Relaxed surfaces of Pd2AlGa (P21)

Miller indices refer to the conventional cell with roughly a = 4.9 Å, b = 4.9 Å, c = 4.9 Å, beta = 90.1°. A slab's termination, or an adsorbate's site, needn't be the most stable one. Unless it was free, the lattice is the bulk crystal's, which may come from another functional.

A (100) slab (4 Al, 4 Ga and 8 Pd atoms), relaxed in RPBE:
16
Lattice="4.9549 0 0 0 4.9842 0 0 0 22.7509" pbc="T T F"
Pd 3.034 3.287 7.332
Ga 0.612 4.221 7.261
Al 2.967 0.808 8.081
Pd 0.531 1.744 8.13
Al 2.021 3.221 9.699
Pd 4.46 4.254 9.68
Pd 1.983 0.693 10.619
Ga 4.484 1.711 10.56
Pd 2.986 3.185 12.132
Ga 0.484 4.203 12.191
Al 2.947 0.729 13.052
Pd 0.508 1.761 13.071
Pd 4.438 4.236 14.621
Al 2.001 3.3 14.67
Pd 1.934 0.795 15.419
Ga 4.357 1.729 15.49

A (100) slab with H added as an adsorbate (4 Al, 4 Ga, 1 H and 8 Pd atoms), relaxed in RPBE with the first 10 atoms held:
17
Lattice="4.9549 0 0 0 4.9842 0 0 0 22.7509" pbc="T T F"
Ga 0.612 4.221 6.011
Pd 3.034 3.287 6.082
Al 2.967 0.808 6.831
Pd 0.531 1.744 6.88
Al 2.021 3.221 8.449
Pd 4.46 4.254 8.43
Ga 4.484 1.711 9.31
Pd 1.983 0.693 9.369
Pd 2.986 3.185 10.882
Ga 0.484 4.203 10.941
Al 2.955 0.714 11.783
Pd 0.515 1.762 11.807
Al 2.041 3.172 13.424
Pd 4.409 4.206 13.397
Pd 1.893 0.688 14.156
Ga 4.297 1.695 14.211
H 0.933 4.198 14.572

A (100) slab with H added as an adsorbate (4 Al, 4 Ga, 1 H and 8 Pd atoms), relaxed in RPBE with the first 10 atoms held:
17
Lattice="4.9549 0 0 0 4.9842 0 0 0 22.7509" pbc="T T F"
Ga 0.612 4.221 6.011
Pd 3.034 3.287 6.082
Al 2.967 0.808 6.831
Pd 0.531 1.744 6.88
Al 2.021 3.221 8.449
Pd 4.46 4.254 8.43
Ga 4.484 1.711 9.31
Pd 1.983 0.693 9.369
Pd 2.986 3.185 10.882
Ga 0.484 4.203 10.941
Al 2.97 0.73 11.762
Pd 0.516 1.74 11.815
Al 1.956 3.202 13.414
Pd 4.421 4.235 13.386
Pd 1.966 0.701 14.154
Ga 4.403 1.736 14.239
H 3.006 4.307 14.622

A (100) slab with CO added as an adsorbate (4 Al, 1 C, 4 Ga, 1 O and 8 Pd atoms), relaxed in RPBE with the first 10 atoms held:
18
Lattice="4.9549 0 0 0 4.9842 0 0 0 22.7509" pbc="T T F"
Ga 0.612 4.221 6.011
Pd 3.034 3.287 6.082
Al 2.967 0.808 6.831
Pd 0.531 1.744 6.88
Al 2.021 3.221 8.449
Pd 4.46 4.254 8.43
Ga 4.484 1.711 9.31
Pd 1.983 0.693 9.369
Pd 2.986 3.185 10.882
Ga 0.484 4.203 10.941
Al 2.903 0.748 11.837
Pd 0.53 1.763 11.872
Pd 4.394 4.27 13.333
Al 1.965 3.355 13.424
Ga 4.287 1.778 14.188
Pd 1.83 0.837 14.385
C 1.686 0.638 16.349
O 1.675 0.473 17.489
